Relaxed structures from a DFT study of one Ta atom on free-standing monolayer 1T-ZrS2 with two S vacancies, one in each face and as close as they can be

They can include metastable forms and reference structures, such as a clean host or a free molecule. Learned potentials proposed many of the starting structures, and made any amorphous part.

A slab (S30TaZr16, net moment 1 μB), relaxed in r2SCAN+rVV10:
47
Lattice="14.7135 0 0 -7.3568 12.7423 0 0 0 17" pbc="T T F"
S -4.181 12.319 6.479
S 8.267 8.758 6.871
S 4.779 2.698 7.064
S 6.44 5.638 7.076
S -2.667 8.926 7.077
S 0.639 2.587 7.212
S 10.134 5.66 7.226
S 2.743 5.87 7.239
S -0.756 12.228 7.231
S -0.981 5.774 7.263
S 0.972 9.077 7.349
S 8.314 2.535 7.391
S 11.992 2.463 7.526
S 4.72 9.313 7.576
S 2.818 12.196 7.574
Zr -5.869 11.066 7.774
Zr 2.731 1.52 8.101
Zr 6.485 7.652 8.341
Zr 10.108 7.946 8.478
Zr -2.809 11.168 8.467
Zr 0.918 4.763 8.638
Zr -0.978 7.969 8.649
Zr 6.297 1.516 8.749
Zr 4.541 4.621 8.676
Zr 8.293 4.655 8.711
Zr 2.75 7.917 8.745
Zr 11.941 4.783 8.75
Zr 0.721 11.136 8.876
Zr -0.91 1.621 9.03
Zr 10.029 1.6 9.025
Zr 4.329 11.22 9.169
S 6.957 11.811 9.343
S -4.74 10.053 9.847
S 2.696 3.514 9.927
S 4.278 0.525 9.994
S 4.711 6.856 10.002
S 8.202 6.967 9.972
S -2.812 6.919 10.104
S 0.919 6.854 10.11
Ta -5.357 12.364 10.093
S 6.376 3.703 10.151
S -1.116 10.036 10.162
S 8.112 0.498 10.325
S -0.841 3.723 10.29
S 10.061 3.81 10.289
S 2.665 9.996 10.41
S 11.835 0.637 10.521

A slab (S30TaZr16, net moment 3 μB), relaxed in r2SCAN+rVV10:
47
Lattice="14.7135 0 0 -7.3568 12.7423 0 0 0 17" pbc="T T F"
S 0.97 2.657 6.872
S 11.865 2.69 6.863
S -0.91 5.846 6.927
S 10.115 5.843 6.92
S 8.259 8.934 6.864
S -2.751 9.034 6.927
S -4.574 12.257 6.873
S 8.282 2.645 7.015
S 4.651 2.688 6.986
S 2.828 5.872 6.97
S 6.429 5.854 7.016
S 0.972 9.058 6.989
S -0.86 12.259 6.969
S 4.6 9.142 7.056
S 2.859 12.158 7.055
Zr -0.94 1.724 8.193
Zr -6.336 11.069 8.195
Zr 2.853 1.65 8.301
Zr 0.94 4.807 8.339
Zr -0.905 7.974 8.343
Zr -2.726 11.156 8.339
Zr 10.184 1.579 8.423
Zr 8.277 4.781 8.431
Zr 11.923 4.801 8.37
Zr 10.117 7.929 8.369
Zr 2.779 7.955 8.434
Zr 6.457 8.033 8.426
Zr 0.92 11.175 8.434
Zr 6.501 1.602 8.495
Zr 4.636 4.833 8.495
Zr 4.516 11.104 8.716
S 4.53 0.524 9.819
S -0.867 3.611 9.78
S 2.716 3.664 9.819
S -2.744 6.913 9.813
S 0.905 6.883 9.819
S -0.946 10.088 9.819
S -4.664 10.189 9.78
S 8.299 0.528 9.912
S 12.047 0.662 9.9
S 6.468 3.736 9.921
S 10.156 3.745 9.854
S 4.605 6.927 9.914
S 8.319 6.926 9.855
S 6.594 10.107 9.902
S 2.73 10.074 10.037
Ta 6.858 12.458 10.137

A slab (S30TaZr16, net moment 1 μB), relaxed in r2SCAN+rVV10:
47
Lattice="14.7135 0 0 -7.3568 12.7423 0 0 0 17" pbc="T T F"
S 11.446 2.805 6.627
Zr -0.886 3.408 6.556
S 1.604 2.933 6.832
S 7.984 2.748 7.177
S -0.885 5.842 7.164
S 9.936 5.936 7.237
S 2.768 12.119 7.298
S 4.772 2.802 7.363
S 2.885 5.929 7.357
S 6.42 5.853 7.415
S 4.56 8.85 7.35
S 8.164 8.93 7.356
S 0.912 9 7.362
S -2.874 9.067 7.383
S -1.065 12.218 7.415
S 6.261 12.235 7.573
S -4.974 12.423 7.651
Ta 0.321 1.298 8.044
Zr 9.84 1.727 8.232
Zr 11.782 4.735 8.428
Zr 1.074 4.795 8.649
Zr -0.973 7.868 8.706
Zr 4.503 10.826 8.664
Zr 8.108 10.84 8.796
Zr 0.828 11.154 8.754
Zr 6.375 1.619 8.933
Zr 3.039 1.865 8.855
Zr 8.217 4.828 8.853
Zr 2.652 7.909 8.925
Zr 10.111 7.904 8.863
Zr -2.853 11.149 8.882
Zr 4.648 4.871 8.96
Zr 6.383 7.844 8.992
S -0.869 3.05 9.118
S 10.205 3.512 9.973
S 8.432 0.593 10.076
S -2.786 6.725 10.122
S 0.809 6.817 10.235
S -0.999 10.043 10.194
S 2.703 10.128 10.247
S -4.736 10.043 10.287
S 6.284 10.105 10.349
S 4.592 0.509 10.357
S 6.485 3.727 10.359
S 2.71 3.803 10.353
S 8.289 6.833 10.365
S 4.512 6.933 10.444

A slab (S30TaZr16, net moment 1 μB), relaxed in r2SCAN+rVV10:
47
Lattice="14.7135 0 0 -7.3568 12.7423 0 0 0 17" pbc="T T F"
Zr -0.874 3.438 6.457
S 11.477 2.769 6.623
S 1.619 2.967 6.669
S -0.901 5.874 7.061
S 8.046 2.727 7.174
S 9.935 5.935 7.225
S 4.818 2.793 7.28
S 2.947 5.973 7.263
S -2.905 9.086 7.348
S 6.459 5.911 7.395
S 4.601 8.932 7.437
S 0.897 9.036 7.354
S 8.113 9.023 7.438
S 2.829 12.053 7.445
S -1.046 12.193 7.414
S -5.041 12.396 7.65
Ta 0.389 1.359 8.004
Zr 9.904 1.697 8.25
Zr 11.832 4.719 8.411
Zr 1.097 4.792 8.519
S 6.115 12.518 8.476
Zr 3.058 1.858 8.747
Zr -0.974 7.857 8.657
Zr 4.662 4.831 8.846
Zr 8.265 4.808 8.83
Zr 10.135 7.928 8.826
Zr 0.807 11.133 8.83
Zr 6.401 1.592 8.877
Zr 2.637 7.88 8.863
Zr 8.06 10.912 8.92
Zr -2.909 11.179 8.872
S -0.852 3.147 9.028
Zr 4.446 10.775 8.958
Zr 6.387 7.852 9.053
S 10.202 3.517 9.966
S 8.41 0.6 10.09
S -2.784 6.723 10.081
S 2.738 3.811 10.236
S 0.786 6.785 10.163
S -1.064 10.018 10.182
S 4.573 0.528 10.315
S 6.471 3.71 10.288
S 8.318 6.805 10.341
S -4.74 10.02 10.32
S 4.484 6.858 10.368
S 2.581 10.005 10.378
S 6.326 9.89 10.543

A slab (S30TaZr16, net moment 3 μB), relaxed in r2SCAN+rVV10:
47
Lattice="14.7135 0 0 -7.3568 12.7423 0 0 0 17" pbc="T T F"
Ta 0.974 0.528 6.646
S 0.91 2.856 7.019
S -4.442 12.089 7.142
S 4.586 2.744 7.24
S 8.075 2.805 7.226
S 11.874 2.7 7.259
S 4.574 8.904 7.277
S 8.234 8.976 7.267
S 6.308 12.259 7.279
S -0.98 5.888 7.378
S 2.741 5.894 7.382
S 6.371 5.869 7.415
S 10.044 5.877 7.397
S -2.779 9.009 7.388
S 0.902 9.041 7.414
S -0.921 12.236 7.377
S 2.803 12.285 7.434
Zr -0.885 1.871 8.445
Zr 9.775 1.784 8.539
Zr 2.825 1.667 8.558
Zr 4.565 10.878 8.6
Zr 8.268 11.031 8.577
Zr 6.322 1.628 8.836
Zr 0.892 4.814 8.8
Zr 11.872 4.861 8.822
Zr -0.953 7.986 8.823
Zr 10.101 7.981 8.845
Zr -2.782 11.158 8.839
Zr 0.868 11.196 8.834
Zr 4.548 4.811 8.865
Zr 8.18 4.865 8.883
Zr 2.672 7.905 8.903
Zr 6.435 7.911 8.896
S 4.449 0.565 10.205
S 8.292 0.626 10.203
S -0.951 3.619 10.186
S 2.667 3.63 10.184
S 10.093 3.652 10.19
S 2.824 10.149 10.221
S -4.687 10.172 10.217
S 6.412 10.239 10.173
S 6.371 3.738 10.3
S -2.79 6.912 10.316
S 0.864 6.872 10.326
S 4.567 6.921 10.342
S -0.937 10.123 10.28
S 8.265 6.95 10.354

A slab (S30TaZr16, net moment 1 μB), relaxed in r2SCAN+rVV10:
47
Lattice="14.7135 0 0 -7.3568 12.7423 0 0 0 17" pbc="T T F"
S 1.008 2.983 6.225
S 11.856 2.621 6.502
S 4.697 2.75 6.526
S -0.986 5.995 6.576
S 8.156 2.731 6.665
S 2.858 6.039 6.707
S 10.012 6.006 6.805
S 6.452 6.047 6.893
S 1.011 9.127 6.876
S -2.859 9.161 6.918
S -0.859 12.102 6.921
S 4.731 9.291 7.297
Ta 6.331 11.204 7.257
S -6.166 12.625 7.333
S 8.051 9.37 7.355
Zr -0.756 1.753 7.492
S 3.293 12.123 7.453
Zr 2.794 1.851 7.732
Zr 0.936 4.919 7.92
Zr 9.907 1.746 7.978
Zr 11.923 4.819 8.021
Zr 6.356 1.582 8.176
Zr 4.629 4.87 8.193
Zr -0.88 7.954 8.152
Zr 8.206 4.89 8.291
Zr -4.627 8.034 8.439
Zr 2.787 7.97 8.399
Zr 1.102 11.148 8.409
Zr -2.52 11.02 8.521
Zr 6.384 7.851 8.756
S -0.873 3.532 9.236
S 6.122 12.704 9.284
S 4.281 0.611 9.364
S 2.607 3.622 9.39
Zr 4.58 10.725 9.389
Zr 8.009 10.909 9.39
S 10.193 3.646 9.529
S 8.289 0.677 9.633
S -2.694 6.803 9.613
S 0.834 6.788 9.611
S 6.375 3.679 9.65
S -0.829 10.006 9.85
S 4.424 6.672 9.917
S 8.404 6.757 9.931
S -4.399 10.045 10.024
S 2.399 9.83 10.177
S 6.391 9.578 10.775

A slab (S30TaZr16, net moment 5 μB), relaxed in r2SCAN+rVV10:
47
Lattice="14.7135 0 0 -7.3568 12.7423 0 0 0 17" pbc="T T F"
S -4.128 12.11 6.448
S 8.204 8.946 6.942
S 0.421 1.057 7.042
S 4.734 2.658 6.974
S 6.414 5.667 7.007
S -2.649 8.916 7.006
S 10.16 5.683 7.164
S -0.715 12.216 7.161
S 8.315 2.575 7.29
S -0.858 5.782 7.295
S 2.701 5.947 7.276
S 1.01 9.095 7.309
S 12.027 2.491 7.507
S 4.78 9.391 7.605
S 2.906 12.218 7.562
Zr -6.139 11.349 7.731
Zr 2.735 1.403 8.036
Zr 6.451 7.647 8.339
Zr 10.118 7.919 8.362
Zr -2.776 11.188 8.402
Zr 4.503 4.612 8.536
Zr 6.319 1.526 8.648
Zr -0.977 8.07 8.601
Zr 8.278 4.677 8.655
Zr -2.738 4.77 8.743
Zr 2.879 8.06 8.765
Zr 0.817 11.158 8.788
Zr 9.999 1.636 8.927
Zr 0.931 5.122 8.881
Zr 13.687 1.533 9.111
Zr 4.383 11.256 9.245
S 2.581 3.405 9.705
S -4.747 10.13 9.657
S 6.98 11.779 9.784
S 4.342 0.531 9.927
S 8.249 6.969 9.906
S 6.342 3.716 10.044
S 4.723 6.811 10.011
S -2.828 6.999 10.029
S -1.072 10.122 10.1
Ta -5.264 12.376 10.148
S 8.113 0.541 10.248
S -0.794 3.717 10.208
S 10.059 3.851 10.231
S 0.921 7.07 10.245
S 2.666 10.066 10.441
S 11.751 0.716 10.552

A slab (S30TaZr16, net moment 1 μB), relaxed in r2SCAN+rVV10:
47
Lattice="14.7135 0 0 -7.3568 12.7423 0 0 0 17" pbc="T T F"
S -2.849 9.005 6.537
S 0.821 9.084 6.472
S 4.649 9.036 6.574
S -4.699 12.313 6.636
S -0.969 12.334 6.555
S 2.723 5.754 6.671
S 8.24 9.05 6.696
S 4.526 2.642 6.79
S 6.45 5.819 6.806
S 2.745 12.436 6.768
S 8.478 2.685 6.933
S 10.228 5.642 6.949
S -1.046 5.716 6.891
Zr 2.632 8.025 7.906
Zr -0.98 8.072 8.013
Zr -2.676 11.092 7.96
Zr 0.81 11.161 7.965
Zr 6.547 1.661 8.12
S 12.696 2.25 8.094
Zr 10.115 7.866 8.076
Zr 6.363 7.955 8.148
Zr 4.259 10.981 8.085
Zr 4.582 4.849 8.18
Zr -6.196 11.004 8.172
Zr 3.018 1.407 8.311
Zr 0.903 5.263 8.329
Zr 8.305 4.78 8.425
Zr 10.168 1.488 8.613
Zr -2.661 4.832 8.707
Ta 13.221 0.224 9.309
S 2.475 3.595 9.537
S 4.494 6.982 9.534
S 2.549 10.017 9.512
S -0.963 10.145 9.497
S 6.373 10.411 9.476
S 0.969 0.397 9.62
S 4.699 0.423 9.639
S 8.111 0.426 9.65
Zr -0.034 2.72 9.575
S 8.233 7.024 9.639
S 0.893 7.284 9.641
S -4.516 10.06 9.565
S 6.335 3.7 9.672
S -2.795 7.169 9.673
S 10.052 3.736 9.936
S 11.259 0.046 10.44
S -0.887 4.734 10.529

A slab (S30TaZr16, net moment 5 μB), relaxed in r2SCAN+rVV10:
47
Lattice="14.7135 0 0 -7.3568 12.7423 0 0 0 17" pbc="T T F"
S 4.373 8.126 6.38
S 8.484 9.002 6.436
S -4.313 12.17 6.518
S 6.748 5.787 6.661
S 4.657 2.685 6.845
S -2.556 9.032 6.856
S 10.285 5.793 7.024
S -0.651 12.3 7.013
S 8.509 2.707 7.167
S 1.153 9.189 7.164
S 2.979 12.578 7.181
S 0.279 0.78 7.416
S 2.542 5.365 7.368
S -0.795 5.826 7.369
Zr 3.723 10.217 7.52
S 12.308 2.599 7.62
Zr 6.436 8.118 7.828
Zr -6.272 11.077 7.761
Ta 12.66 0.147 7.985
Zr 2.938 1.43 8.045
Zr 4.947 4.972 8.027
Zr -4.513 8.001 8.198
Zr -2.643 11.205 8.216
Zr 6.526 1.685 8.433
Zr 8.411 4.895 8.492
Zr -0.887 8.178 8.54
S 6.036 10.572 8.479
Zr 2.78 7.654 8.583
Zr 0.945 11.287 8.749
Zr -2.741 4.884 8.763
Zr 10.121 1.779 8.929
Zr 0.8 5.093 9.112
S -4.788 10.325 9.52
Zr -0.825 2.09 9.572
S 4.917 6.939 9.645
S 8.212 7.218 9.563
S 4.51 0.603 9.7
S 1.67 2.756 9.821
S 6.353 3.88 9.761
S 2.875 10.036 9.831
S -2.843 7.24 9.917
S -0.981 10.267 9.97
S 8.193 0.669 10.143
S 10.009 3.989 10.199
S 12.064 0.551 10.283
S 0.878 7.209 10.261
S -1.153 4.315 10.62

A slab (S30TaZr16, net moment 1 μB), relaxed in r2SCAN+rVV10:
47
Lattice="14.7135 0 0 -7.3568 12.7423 0 0 0 17" pbc="T T F"
S -4.168 12.21 6.394
S 8.39 8.922 6.471
S 6.597 5.925 6.831
S -2.598 8.933 6.849
S 4.656 2.853 6.922
S -0.622 12.328 6.937
S 10.221 5.729 7.027
S 8.53 2.649 7.143
S 4.334 9.033 7.145
S 0.932 9.028 7.197
S 0.391 0.787 7.312
S -0.873 5.771 7.335
S 12.259 2.538 7.549
S 2.585 5.607 7.463
S 3.078 12.181 7.45
Zr -6.053 11.048 7.611
Ta 12.786 0.162 7.846
Zr 2.981 1.456 7.945
Zr 6.521 8.151 8.132
Zr -2.529 11.157 8.108
Zr -4.507 7.921 8.249
Zr 4.891 5.11 8.319
Zr 6.552 1.679 8.427
Zr 8.362 4.85 8.529
Zr -0.97 8.098 8.608
Zr 0.94 11.189 8.64
Zr 11.927 4.759 8.743
Zr 2.606 7.846 8.711
Zr 10.137 1.629 8.878
Zr 0.717 5.074 9.044
S 6.664 10.76 9.029
Zr 4.225 10.61 9.08
S -4.648 10.313 9.42
Zr -0.807 2.049 9.495
S 4.48 0.565 9.611
S 1.678 2.772 9.692
S 8.26 7.164 9.724
S 6.385 3.832 9.854
S 4.795 7.094 9.874
S -2.932 7.114 9.964
S -1.072 10.233 9.95
S 8.125 0.59 10.081
S 12.105 0.407 10.219
S 9.986 3.861 10.178
S 0.749 7.109 10.34
S 2.314 9.905 10.385
S -1.181 4.233 10.606

A slab (S30TaZr16, net moment 1 μB), relaxed in r2SCAN+rVV10:
47
Lattice="14.7135 0 0 -7.3568 12.7423 0 0 0 17" pbc="T T F"
S -4.348 12.363 6.634
S 0.899 2.665 6.854
S 4.83 2.752 6.944
S 8.18 8.744 6.875
S 2.819 5.851 7.016
S 11.892 2.661 7.123
S -1.001 5.865 7.065
S -2.865 9.048 7.111
S 4.551 9.025 7.085
S 0.88 9.062 7.086
S -0.862 12.254 7.111
S 6.511 5.789 7.164
S 10.104 5.836 7.158
S 2.82 12.188 7.242
S 8.412 2.598 7.277
Zr -6.333 11.135 7.497
Zr 2.972 1.734 8.052
Zr -0.885 1.772 8.355
Zr 0.938 4.845 8.36
Zr -2.769 11.238 8.414
Zr 4.657 4.84 8.549
Zr 2.713 7.936 8.51
Zr -0.979 7.997 8.505
Zr 6.589 1.571 8.643
Zr 11.908 4.833 8.617
Zr 6.396 8.024 8.556
Zr 10.018 7.957 8.56
Zr 0.927 11.112 8.597
Zr 8.286 4.747 8.692
Zr 4.536 10.977 8.713
Zr 10.296 1.499 8.754
S -5.162 10.553 9.612
S 4.405 0.602 9.805
S 2.716 3.582 9.758
Ta 7.213 11.756 9.821
S 12.402 0.402 9.949
S -0.796 3.637 9.907
S 0.848 6.848 9.902
S -1.059 10.141 9.945
S 4.504 6.865 9.994
S -2.819 6.967 10.012
S 8.275 6.951 10.037
S 8.288 0.489 10.128
S 6.417 3.708 10.064
S 10.195 3.719 10.122
S 2.69 9.994 10.105
S 6.153 9.739 10.366

A slab (S30TaZr16, net moment 3 μB), relaxed in r2SCAN+rVV10:
47
Lattice="14.7135 0 0 -7.3568 12.7423 0 0 0 17" pbc="T T F"
S 4.771 2.757 6.797
Ta 5.358 11.595 6.769
S 11.885 2.527 6.918
S -0.921 5.791 6.888
S 10.086 5.826 6.938
S 8.131 9.034 6.917
S -2.805 9.053 6.889
S 0.967 9.057 6.946
S 0.827 2.464 7.046
S 8.359 2.626 7.02
S 2.765 5.89 6.988
S 6.452 5.93 7.018
S -4.811 12.23 7.047
S -0.877 12.196 6.99
S 4.615 9.294 7.209
S 2.995 12.098 7.21
Zr 3.02 1.747 8.062
Zr -0.904 7.975 8.292
Zr 13.572 1.511 8.356
Zr 6.546 1.565 8.414
Zr 0.883 4.737 8.365
Zr -2.758 4.799 8.378
Zr 4.626 4.891 8.412
Zr -4.58 7.956 8.38
Zr 8.096 10.999 8.356
Zr -2.815 11.142 8.366
Zr 8.288 4.787 8.462
Zr 2.749 8.014 8.483
Zr 0.955 11.119 8.485
Zr 10.136 1.586 8.582
Zr 6.439 7.989 8.579
Zr 4.673 11.196 9.23
S 4.514 0.593 9.723
S 2.769 3.618 9.723
S -0.95 3.66 9.789
S 6.424 3.713 9.836
S -2.756 6.906 9.792
S 0.841 6.857 9.794
S -1 10.045 9.795
S -4.665 10.093 9.791
S 8.239 0.522 9.938
S 10.137 3.77 9.888
S 4.57 6.879 9.936
S 8.33 6.898 9.888
S 2.535 9.961 10.111
S 11.979 0.773 10.231
S 6.657 9.991 10.23

A slab (S30TaZr16, net moment 1 μB), relaxed in r2SCAN+rVV10:
47
Lattice="14.7135 0 0 -7.3568 12.7423 0 0 0 17" pbc="T T F"
S 0.859 2.641 6.598
S 11.856 2.817 6.617
S 8.126 2.629 6.658
S 6.239 5.845 6.747
S -0.972 5.9 6.699
S 9.976 5.871 6.676
S 4.485 2.568 6.779
S 2.654 5.849 6.791
S -2.876 9.015 6.755
S 8.084 9.102 6.917
S -4.827 12.113 6.872
S -0.918 12.099 6.921
S 0.876 9.109 6.985
S 4.436 9.156 7.11
Zr -0.944 1.95 8.14
Zr 9.974 1.912 8.069
Zr 8.102 4.812 8.141
Zr 11.89 4.861 8.099
Zr 6.27 1.576 8.226
Zr 0.77 4.712 8.238
Zr 4.457 4.704 8.199
Zr -1.089 7.888 8.206
Zr 10.03 7.878 8.162
Zr -2.897 11.151 8.199
S 11.909 0.129 8.293
Zr 2.542 1.589 8.261
Zr 2.549 7.744 8.385
Zr 6.359 7.792 8.36
Zr 8.367 10.97 8.53
Zr 0.553 10.952 8.627
Zr 4.459 10.575 9.034
S 8.419 0.521 9.504
S 6.357 3.681 9.647
S 10.017 3.752 9.606
S 0.618 0.448 9.704
S 4.458 0.523 9.697
S 8.245 6.822 9.71
S -2.917 6.906 9.668
S 2.718 3.73 9.769
S -1.209 3.844 9.792
S 0.696 6.807 9.771
S 4.492 6.781 9.773
S -4.61 9.997 9.816
S -1.223 9.978 9.87
S 2.433 9.877 10.109
S 6.515 9.888 10.057
Ta 0.735 2.683 10.402

A slab (S30TaZr16, net moment 3 μB), relaxed in r2SCAN+rVV10:
47
Lattice="14.7135 0 0 -7.3568 12.7423 0 0 0 17" pbc="T T F"
S 1.132 3.114 6.549
S 1.556 0.005 6.741
S 4.836 2.836 6.723
S 11.965 2.629 6.873
S -0.895 5.771 7.038
S 10.005 5.927 6.975
S -0.89 12.133 6.973
S 2.786 12.17 7.042
S 8.394 2.703 7.056
S 2.79 5.899 7.083
S 6.53 5.988 7.139
S 0.934 8.938 7.087
S -2.752 9.013 7.06
S 8.201 8.978 7.085
S 4.629 9.067 7.203
Zr -0.588 1.436 7.538
Zr 2.983 1.854 7.858
Zr 11.765 4.83 8.204
Zr 6.577 1.582 8.335
Zr 4.679 4.94 8.43
Zr 0.977 11.112 8.446
Zr 8.238 11.059 8.392
Zr 10.33 1.509 8.508
Zr 0.938 4.587 8.501
Zr -0.907 7.788 8.49
Zr -4.618 7.997 8.549
Zr 8.245 4.781 8.594
Zr 2.723 7.92 8.585
Zr -2.494 10.982 8.554
Zr 6.431 8.103 8.735
Zr 4.415 11.107 8.686
S 4.371 0.565 9.472
S -0.368 2.608 9.739
S 2.889 3.535 9.699
S -4.608 10.306 9.813
Ta 13.695 0.243 9.921
S 8.21 0.505 9.861
S 6.436 3.649 9.886
S 10.274 3.727 9.862
S -2.767 6.766 9.897
S 0.886 6.753 9.966
S -0.872 10.006 9.993
S 4.57 6.86 10.052
S 8.338 6.919 10.06
S 2.626 10.03 10.073
S 6.466 10.429 10.078
S 11.42 0.337 10.451

A slab (S30TaZr16, net moment 3 μB), relaxed in r2SCAN+rVV10:
47
Lattice="14.7135 0 0 -7.3568 12.7423 0 0 0 17" pbc="T T F"
S -3.924 12.235 6.446
S 0.71 1.697 6.535
S 4.664 2.715 6.83
S 8.223 2.762 6.994
S -0.981 5.908 6.985
S 2.727 6.01 7.015
Ta -6.155 12.092 6.968
S 6.42 5.993 7.076
S 10.049 5.991 7.105
S -2.863 9.058 7.089
S -0.803 12.23 7.138
S 11.926 2.531 7.199
S 0.926 9.169 7.169
S 4.573 9.271 7.39
S 8.07 9.65 7.419
S 3.067 12.247 7.655
Zr 2.881 1.506 8.106
Zr 4.536 4.81 8.377
Zr -0.867 1.669 8.464
Zr 6.358 1.655 8.473
Zr 9.807 1.814 8.515
Zr -2.806 4.865 8.451
Zr 8.176 4.918 8.547
Zr 0.871 5.1 8.464
Zr -0.973 8.098 8.479
Zr -2.889 11.222 8.517
Zr 2.7 7.979 8.639
Zr -4.586 8.059 8.653
Zr 6.402 8.059 8.682
Zr 0.84 11.217 8.698
Zr 4.462 10.92 9.256
Zr 8.065 11.21 9.466
S 2.54 3.544 9.56
S -0.866 3.714 9.796
S 4.452 0.624 9.868
S 6.31 3.786 9.893
S 8.157 0.674 10.047
S 10.099 3.784 9.979
S 4.502 6.794 9.984
S -2.799 6.923 9.981
S 0.79 6.928 10.046
S 8.284 6.908 10.035
S -1.018 10.119 10.017
S 13.355 0.035 10.217
S -4.496 10.121 10.227
S 2.537 9.981 10.35
S 6.267 9.654 10.554

A slab (S30TaZr16, net moment 3 μB), relaxed in r2SCAN+rVV10:
47
Lattice="14.7135 0 0 -7.3568 12.7423 0 0 0 17" pbc="T T F"
Ta 0.497 0.276 6.864
S 4.636 2.666 6.962
S 0.769 2.627 7.099
S -0.955 5.813 7.146
S 2.759 5.813 7.087
S -2.792 8.994 7.146
S 0.895 9.002 7.079
S -4.687 12.08 7.098
S -0.934 12.211 7.087
S 12.028 2.549 7.22
S 8.311 2.651 7.182
S 10.108 5.826 7.188
S 6.46 5.857 7.182
S 4.649 9.074 7.18
S 8.23 9.128 7.22
S 2.834 12.217 7.18
Zr 2.852 1.636 8.28
Zr 2.729 7.908 8.506
Zr 0.865 11.137 8.505
Zr 6.447 1.564 8.566
Zr 0.906 4.704 8.572
Zr -2.752 4.81 8.631
Zr 4.585 4.786 8.566
Zr -4.559 7.94 8.631
Zr -0.913 7.958 8.571
Zr -2.821 11.161 8.573
Zr 10.091 1.582 8.664
Zr 8.27 4.765 8.657
Zr 6.425 7.933 8.663
Zr 4.514 11.091 8.694
Zr 13.698 1.668 8.806
Zr 8.302 11.015 8.807
S 4.505 0.581 9.944
S 2.765 3.596 9.943
S 8.224 0.48 10.032
S 6.392 3.681 10.011
S 0.935 6.884 9.983
S 4.536 6.867 10.031
S -0.919 10.095 9.984
S 2.716 10.053 10.012
S 11.936 0.481 10.129
S 10.115 3.705 10.074
S -0.894 3.804 10.136
S -2.752 6.896 10.08
S 8.274 6.893 10.074
S -4.501 10.051 10.136
S 6.393 10.082 10.129

A slab (S30TaZr16, net moment 1 μB), relaxed in r2SCAN+rVV10:
47
Lattice="14.7135 0 0 -7.3568 12.7423 0 0 0 17" pbc="T T F"
S 2.661 12.216 5.646
S 0.896 9.005 5.743
S -1.005 12.298 5.725
S 8.264 2.753 5.762
S 4.6 9.109 5.807
S 6.448 5.954 5.892
S -2.769 9.079 5.864
S 4.454 2.676 5.951
S 2.609 5.828 5.992
S 10.263 5.892 5.984
S 8.331 9.216 5.96
S -4.666 12.346 5.989
S -0.899 5.776 6.063
Zr 0.838 11.173 7.11
Zr 9.878 1.508 7.174
Zr 6.423 1.687 7.209
Zr 2.766 8.035 7.242
Zr 4.571 4.857 7.339
Zr 8.272 4.86 7.308
Zr -4.624 8.026 7.29
Zr -0.888 8.136 7.283
Zr 6.434 8.09 7.334
Zr 4.36 11.142 7.257
Zr -2.659 11.193 7.257
S 12.358 0.875 7.644
Zr 3.001 1.491 7.672
Zr -2.676 5.143 7.729
Zr -6.155 11.165 7.663
Zr 0.883 5.146 7.763
S 8.298 0.527 8.685
S 10.145 3.637 8.682
S 6.451 3.758 8.738
S -0.888 10.193 8.74
S 2.699 10.227 8.718
S 6.351 10.268 8.73
S 2.733 3.758 8.825
S 4.584 7.013 8.754
S 8.248 6.961 8.768
S 4.81 0.51 8.902
S 1.011 0.636 8.945
S 0.954 7.221 8.948
S -4.442 10.091 8.939
S -2.757 7.182 8.965
S -0.88 3.935 9.129
Ta 6.258 12.561 9.391
Zr 12.097 2.348 9.647
S 12.758 0.691 11.354

A slab (S30TaZr16, net moment 3 μB), relaxed in r2SCAN+rVV10:
47
Lattice="14.7135 0 0 -7.3568 12.7423 0 0 0 17" pbc="T T F"
S 8.376 8.873 6.145
S -4.309 12.047 6.068
S 4.449 8.791 6.239
S 4.514 2.742 6.406
S 6.613 5.84 6.38
S -0.895 12.297 6.403
S 2.557 12.359 6.383
S -2.707 8.872 6.491
S 8.401 2.722 6.606
S 0.788 8.991 6.589
S 10.308 5.676 6.822
S 2.513 5.606 6.859
S 0.383 0.65 7.017
S -0.994 5.679 7.093
Zr -6.268 10.985 7.422
Zr 4.141 10.89 7.541
Zr 2.906 1.342 7.558
Zr 4.823 4.996 7.723
Zr 6.454 8.152 7.697
Zr -2.747 11.084 7.778
Zr 6.418 1.648 7.887
Zr 10.105 7.917 7.933
Zr 0.765 11.19 7.922
Zr 2.68 7.913 7.981
Zr 10.033 1.565 8.084
S 12.483 2.362 8.115
Zr 8.332 4.842 8.142
Zr -1.008 8.103 8.19
Ta 13.397 0.157 8.595
Zr 0.813 5.236 8.651
Zr -2.763 4.853 8.766
S 6.354 10.432 8.77
S 4.475 0.536 9.222
S -4.741 10.29 9.192
S 1.816 2.964 9.282
S 4.683 6.965 9.273
S 8.159 7.079 9.342
S 2.727 10.218 9.34
S 8.221 0.551 9.445
S 6.261 3.777 9.352
S -0.987 10.265 9.473
S 9.865 3.68 9.733
S -2.941 7.26 9.688
S 0.949 7.37 9.796
Zr -0.526 2.473 9.984
S -1.087 4.747 10.645
S 13.54 0.322 10.932

A slab (S30TaZr16, net moment 3 μB), relaxed in r2SCAN+rVV10:
47
Lattice="14.7135 0 0 -7.3568 12.7423 0 0 0 17" pbc="T T F"
S -4.24 12.09 6.488
S 4.687 2.721 6.913
S -2.704 8.87 6.937
S 8.071 8.986 6.975
S -0.639 12.22 7.019
S 6.286 5.673 7.101
S 10.022 5.766 7.069
S 11.882 2.64 7.222
S 8.339 2.652 7.16
S -0.846 5.789 7.194
S 2.635 5.876 7.318
S 1.075 9.038 7.281
S 0.413 1.184 7.354
S 3.196 12.239 7.606
S 4.68 9.297 7.803
Zr -6.164 11.216 7.879
Ta 12.84 0.533 7.966
Zr 2.935 1.404 7.978
Zr -2.587 11.105 8.205
Zr 10.039 7.956 8.4
Zr 6.479 1.584 8.505
Zr 6.367 7.604 8.486
Zr -0.969 8.017 8.519
Zr 8.231 4.696 8.63
Zr 11.863 4.823 8.557
Zr 4.407 4.603 8.657
Zr 0.976 11.156 8.727
Zr 10.048 1.73 8.848
Zr 0.8 5.002 8.892
Zr 2.747 7.959 8.876
Zr 4.35 11.125 9.517
S -4.664 10.262 9.579
S 6.864 11.707 9.636
S 4.447 0.429 9.671
S 2.364 3.155 9.742
Zr -0.002 1.551 9.856
S -2.854 7.01 9.932
S 6.334 3.62 10.043
S 8.237 6.988 9.976
S -1.037 10.122 9.957
S 8.141 0.562 10.131
S -1.055 3.789 10.117
S 4.637 6.722 10.13
S 10.058 3.903 10.169
S 12.034 0.892 10.283
S 0.788 6.96 10.271
S 2.41 9.947 10.512
